Relaxed surfaces of CuAlP2S6 (P21)

Miller indices refer to the conventional cell with roughly a = 5.9 Å, b = 10.3 Å, c = 6.8 Å, beta = 107.0°. A slab's termination, or an adsorbate's site, needn't be the most stable one. Unless it was free, the lattice is the bulk crystal's, which may come from another functional.

A (001) slab (4 Al, 4 Cu, 8 P and 24 S atoms), relaxed in r2SCAN+rVV10:
40
Lattice="5.9514 0 0 0 10.3269 0 0 0 23.9927" pbc="T T F"
S 3.349 3.518 7.102
S 0.456 4.959 7.065
S 3.657 6.984 7.075
S 0.609 1.753 7.231
S 0.343 8.754 7.176
S 3.473 10.198 7.216
Cu 1.476 6.885 7.389
P 4.422 5.137 7.613
P 1.534 0.036 7.722
Al 1.533 3.43 8.703
Al 4.416 8.611 8.782
P 4.421 5.188 9.794
P 1.536 10.298 9.901
Cu 4.473 1.719 10.281
S 5.619 3.588 10.332
S 2.473 5.023 10.279
S 5.331 6.918 10.291
S 2.281 1.822 10.449
S 2.61 8.672 10.388
S 5.497 10.104 10.44
S 1.699 6.985 13.544
S 1.37 3.508 13.605
S 4.435 4.941 13.553
S 4.601 1.755 13.702
Cu 5.459 6.883 13.712
S 4.312 8.751 13.661
S 1.507 10.187 13.713
P 2.444 5.134 14.091
P 5.51 0.025 14.198
Al 5.515 3.448 15.211
Al 2.447 8.593 15.29
P 2.446 5.199 16.271
P 5.51 10.301 16.38
Cu 2.504 1.722 16.603
S 3.637 3.59 16.817
S 0.507 5.035 16.777
S 3.371 6.917 16.762
S 0.323 1.82 16.918
S 0.631 8.681 16.891
S 3.524 10.123 16.928

A (001) slab with CO added as an adsorbate (8 Al, 1 C, 8 Cu, 1 O, 16 P and 48 S atoms), relaxed in r2SCAN+rVV10 with the first 40 atoms held:
82
Lattice="-11.9029 0 0 -5.9514 -10.3269 0 0 0 23.9927" pbc="T T F"
S -11.446 -5.368 5.815
S -5.495 -5.368 5.815
S -8.246 -3.343 5.825
S -2.295 -3.343 5.825
S -14.506 -6.809 5.852
S -8.554 -6.809 5.852
S -11.56 -1.573 5.926
S -5.609 -1.573 5.926
S -11.294 -8.574 5.981
S -5.343 -8.574 5.981
S -8.43 -0.129 5.966
S -2.478 -0.129 5.966
Cu -10.426 -3.442 6.139
Cu -4.475 -3.442 6.139
P -13.433 -5.19 6.363
P -7.481 -5.19 6.363
P -16.321 -10.291 6.472
P -10.369 -10.291 6.472
Al -10.37 -6.897 7.453
Al -4.418 -6.897 7.453
Al -7.486 -1.716 7.532
Al -1.535 -1.716 7.532
P -13.433 -5.139 8.544
P -7.482 -5.139 8.544
P -10.367 -0.029 8.651
P -4.416 -0.029 8.651
Cu -13.382 -8.608 9.031
Cu -7.43 -8.608 9.031
S -9.429 -5.304 9.029
S -3.478 -5.304 9.029
S -12.524 -3.409 9.041
S -6.572 -3.409 9.041
S -12.235 -6.739 9.082
S -6.284 -6.739 9.082
S -9.293 -1.655 9.138
S -3.341 -1.655 9.138
S -15.573 -8.505 9.199
S -9.621 -8.505 9.199
S -6.406 -0.223 9.19
S -0.455 -0.223 9.19
S -10.53 -6.82 12.347
S -13.424 -5.381 12.298
S -7.469 -5.38 12.296
S -10.209 -3.338 12.285
S -4.257 -3.338 12.294
S -13.259 -8.572 12.448
S -4.578 -6.819 12.356
S -7.588 -1.572 12.41
S -1.638 -1.572 12.414
S -7.311 -8.569 12.454
Cu -12.399 -3.442 12.461
Cu -6.447 -3.441 12.462
S -10.398 -0.126 12.465
S -4.443 -0.131 12.466
P -9.461 -5.188 12.831
P -3.512 -5.189 12.84
P -12.344 -10.296 12.946
P -6.393 -10.297 12.949
Al -12.346 -6.887 13.941
Al -6.381 -6.874 13.948
Al -9.465 -1.719 14.026
Al -3.507 -1.73 14.037
P -9.464 -5.124 15.01
P -3.505 -5.126 15.021
P -6.397 -0.023 15.128
P -0.445 -0.016 15.131
Cu -9.404 -8.601 15.348
S -14.224 -6.73 15.541
S -11.406 -5.295 15.512
S -5.445 -5.293 15.532
S -8.548 -3.401 15.507
S -2.586 -3.404 15.513
S -8.27 -6.731 15.559
S -11.269 -1.63 15.649
S -5.321 -1.642 15.639
S -11.585 -8.502 15.67
S -5.651 -8.499 15.661
S -8.374 -0.206 15.661
S -2.433 -0.201 15.677
Cu -15.347 -8.574 16.317
C -15.313 -8.518 18.177
O -15.289 -8.473 19.307

A (001) slab (8 Al, 8 Cu, 16 P and 48 S atoms), relaxed in r2SCAN+rVV10 with the first 40 atoms held:
80
Lattice="-11.9029 0 0 -5.9514 -10.3269 0 0 0 23.9927" pbc="T T F"
S -11.446 -5.368 5.815
S -5.495 -5.368 5.815
S -8.246 -3.343 5.825
S -2.295 -3.343 5.825
S -14.506 -6.809 5.852
S -8.554 -6.809 5.852
S -11.56 -1.573 5.926
S -5.609 -1.573 5.926
S -11.294 -8.574 5.981
S -5.343 -8.574 5.981
S -8.43 -0.129 5.966
S -2.478 -0.129 5.966
Cu -10.426 -3.442 6.139
Cu -4.475 -3.442 6.139
P -13.433 -5.19 6.363
P -7.481 -5.19 6.363
P -16.321 -10.291 6.472
P -10.369 -10.291 6.472
Al -10.37 -6.897 7.453
Al -4.418 -6.897 7.453
Al -7.486 -1.716 7.532
Al -1.535 -1.716 7.532
P -13.433 -5.139 8.544
P -7.482 -5.139 8.544
P -10.367 -0.029 8.651
P -4.416 -0.029 8.651
Cu -13.382 -8.608 9.031
Cu -7.43 -8.608 9.031
S -9.429 -5.304 9.029
S -3.478 -5.304 9.029
S -12.524 -3.409 9.041
S -6.572 -3.409 9.041
S -12.235 -6.739 9.082
S -6.284 -6.739 9.082
S -9.293 -1.655 9.138
S -3.341 -1.655 9.138
S -15.573 -8.505 9.199
S -9.621 -8.505 9.199
S -6.406 -0.223 9.19
S -0.455 -0.223 9.19
S -13.376 -5.383 12.313
S -7.423 -5.384 12.313
S -10.159 -3.339 12.306
S -4.208 -3.339 12.306
S -10.485 -6.818 12.371
S -4.534 -6.819 12.373
S -7.541 -1.571 12.423
S -1.59 -1.572 12.423
S -13.21 -8.568 12.468
S -7.259 -8.569 12.469
Cu -12.35 -3.444 12.476
Cu -6.399 -3.442 12.472
S -10.349 -0.13 12.482
S -4.396 -0.13 12.48
P -9.412 -5.189 12.855
P -3.462 -5.19 12.855
P -12.297 -10.297 12.962
P -6.346 -10.298 12.963
Al -12.295 -6.876 13.972
Al -6.341 -6.876 13.974
Al -9.41 -1.727 14.052
Al -3.458 -1.732 14.053
P -9.41 -5.123 15.033
P -3.459 -5.123 15.033
P -6.345 -0.022 15.143
P -0.397 -0.024 15.144
Cu -15.303 -8.603 15.372
Cu -9.353 -8.602 15.351
S -11.351 -5.284 15.535
S -5.399 -5.283 15.538
S -8.483 -3.405 15.523
S -2.529 -3.406 15.521
S -14.173 -6.733 15.579
S -8.222 -6.733 15.58
S -11.532 -8.502 15.682
S -5.583 -8.502 15.682
S -11.226 -1.643 15.655
S -5.277 -1.646 15.651
S -8.332 -0.202 15.69
S -2.384 -0.201 15.688

A (001) slab (8 Al, 8 Cu, 16 P and 48 S atoms), relaxed in HSE06+D4 with the first 40 atoms held:
80
Lattice="-11.9029 0 0 -5.9514 -10.3269 0 0 0 23.9927" pbc="T T F"
S -11.446 -5.368 5.815
S -5.495 -5.368 5.815
S -8.246 -3.343 5.825
S -2.295 -3.343 5.825
S -14.506 -6.809 5.852
S -8.554 -6.809 5.852
S -11.56 -1.573 5.926
S -5.609 -1.573 5.926
S -11.294 -8.574 5.981
S -5.343 -8.574 5.981
S -8.43 -0.129 5.966
S -2.478 -0.129 5.966
Cu -10.426 -3.442 6.139
Cu -4.475 -3.442 6.139
P -13.433 -5.19 6.363
P -7.481 -5.19 6.363
P -16.321 -10.291 6.472
P -10.369 -10.291 6.472
Al -10.37 -6.897 7.453
Al -4.418 -6.897 7.453
Al -7.486 -1.716 7.532
Al -1.535 -1.716 7.532
P -13.433 -5.139 8.544
P -7.482 -5.139 8.544
P -10.367 -0.029 8.651
P -4.416 -0.029 8.651
Cu -13.382 -8.608 9.031
Cu -7.43 -8.608 9.031
S -9.429 -5.304 9.029
S -3.478 -5.304 9.029
S -12.524 -3.409 9.041
S -6.572 -3.409 9.041
S -12.235 -6.739 9.082
S -6.284 -6.739 9.082
S -9.293 -1.655 9.138
S -3.341 -1.655 9.138
S -15.573 -8.505 9.199
S -9.621 -8.505 9.199
S -6.406 -0.223 9.19
S -0.455 -0.223 9.19
S -13.435 -5.414 12.229
S -7.483 -5.414 12.229
S -10.187 -3.359 12.216
S -4.235 -3.359 12.216
S -10.539 -6.823 12.284
S -4.587 -6.823 12.284
S -7.599 -1.567 12.334
S -1.647 -1.567 12.334
S -13.251 -8.58 12.38
S -7.3 -8.58 12.38
Cu -12.398 -3.457 12.427
Cu -6.446 -3.457 12.427
S -10.404 -0.151 12.388
S -4.453 -0.151 12.388
P -9.459 -5.202 12.76
P -3.507 -5.202 12.76
P -12.351 -10.313 12.864
P -6.399 -10.313 12.864
Al -12.344 -6.889 13.872
Al -6.393 -6.889 13.872
Al -9.458 -1.744 13.943
Al -3.506 -1.744 13.943
P -9.455 -5.139 14.923
P -3.504 -5.139 14.923
P -6.399 -0.036 15.028
P -0.448 -0.036 15.028
Cu -15.356 -8.619 15.175
Cu -9.405 -8.619 15.175
S -11.394 -5.307 15.422
S -5.442 -5.307 15.422
S -8.541 -3.417 15.405
S -2.59 -3.417 15.405
S -14.216 -6.731 15.462
S -8.265 -6.731 15.462
S -11.27 -1.648 15.533
S -5.318 -1.648 15.533
S -11.604 -8.522 15.563
S -5.652 -8.522 15.563
S -8.372 -0.231 15.569
S -2.42 -0.231 15.569

A (001) slab with CO added as an adsorbate (8 Al, 1 C, 8 Cu, 1 O, 16 P and 48 S atoms), relaxed in HSE06+D4 with the first 40 atoms held:
82
Lattice="-11.9029 0 0 -5.9514 -10.3269 0 0 0 23.9927" pbc="T T F"
S -11.446 -5.368 5.815
S -5.495 -5.368 5.815
S -8.246 -3.343 5.825
S -2.295 -3.343 5.825
S -14.506 -6.809 5.852
S -8.554 -6.809 5.852
S -11.56 -1.573 5.926
S -5.609 -1.573 5.926
S -11.294 -8.574 5.981
S -5.343 -8.574 5.981
S -8.43 -0.129 5.966
S -2.478 -0.129 5.966
Cu -10.426 -3.442 6.139
Cu -4.475 -3.442 6.139
P -13.433 -5.19 6.363
P -7.481 -5.19 6.363
P -16.321 -10.291 6.472
P -10.369 -10.291 6.472
Al -10.37 -6.897 7.453
Al -4.418 -6.897 7.453
Al -7.486 -1.716 7.532
Al -1.535 -1.716 7.532
P -13.433 -5.139 8.544
P -7.482 -5.139 8.544
P -10.367 -0.029 8.651
P -4.416 -0.029 8.651
Cu -13.382 -8.608 9.031
Cu -7.43 -8.608 9.031
S -9.429 -5.304 9.029
S -3.478 -5.304 9.029
S -12.524 -3.409 9.041
S -6.572 -3.409 9.041
S -12.235 -6.739 9.082
S -6.284 -6.739 9.082
S -9.293 -1.655 9.138
S -3.341 -1.655 9.138
S -15.573 -8.505 9.199
S -9.621 -8.505 9.199
S -6.406 -0.223 9.19
S -0.455 -0.223 9.19
S -13.404 -5.409 12.223
S -7.45 -5.409 12.221
S -10.154 -3.355 12.205
S -4.201 -3.356 12.211
S -10.504 -6.822 12.27
S -4.553 -6.822 12.279
S -7.566 -1.564 12.329
S -1.616 -1.564 12.332
S -13.221 -8.581 12.377
S -7.273 -8.578 12.381
Cu -12.365 -3.453 12.408
Cu -6.413 -3.452 12.408
S -10.374 -0.144 12.387
S -4.42 -0.149 12.384
P -9.427 -5.2 12.749
P -3.477 -5.201 12.756
P -12.317 -10.309 12.861
P -6.366 -10.309 12.863
Al -12.314 -6.898 13.85
Al -6.349 -6.885 13.856
Al -9.433 -1.732 13.929
Al -3.474 -1.743 13.938
P -9.428 -5.136 14.911
P -3.469 -5.138 14.919
P -6.365 -0.037 15.025
P -0.419 -0.03 15.027
Cu -9.373 -8.614 15.179
S -14.179 -6.722 15.437
S -11.367 -5.316 15.409
S -5.405 -5.313 15.428
S -8.524 -3.409 15.4
S -2.561 -3.412 15.404
S -8.23 -6.724 15.451
S -11.231 -1.633 15.542
S -5.28 -1.648 15.529
S -11.574 -8.521 15.562
S -5.647 -8.515 15.557
S -8.33 -0.242 15.556
S -2.392 -0.231 15.566
Cu -15.32 -8.592 16.148
C -15.273 -8.546 18.07
O -15.237 -8.527 19.192
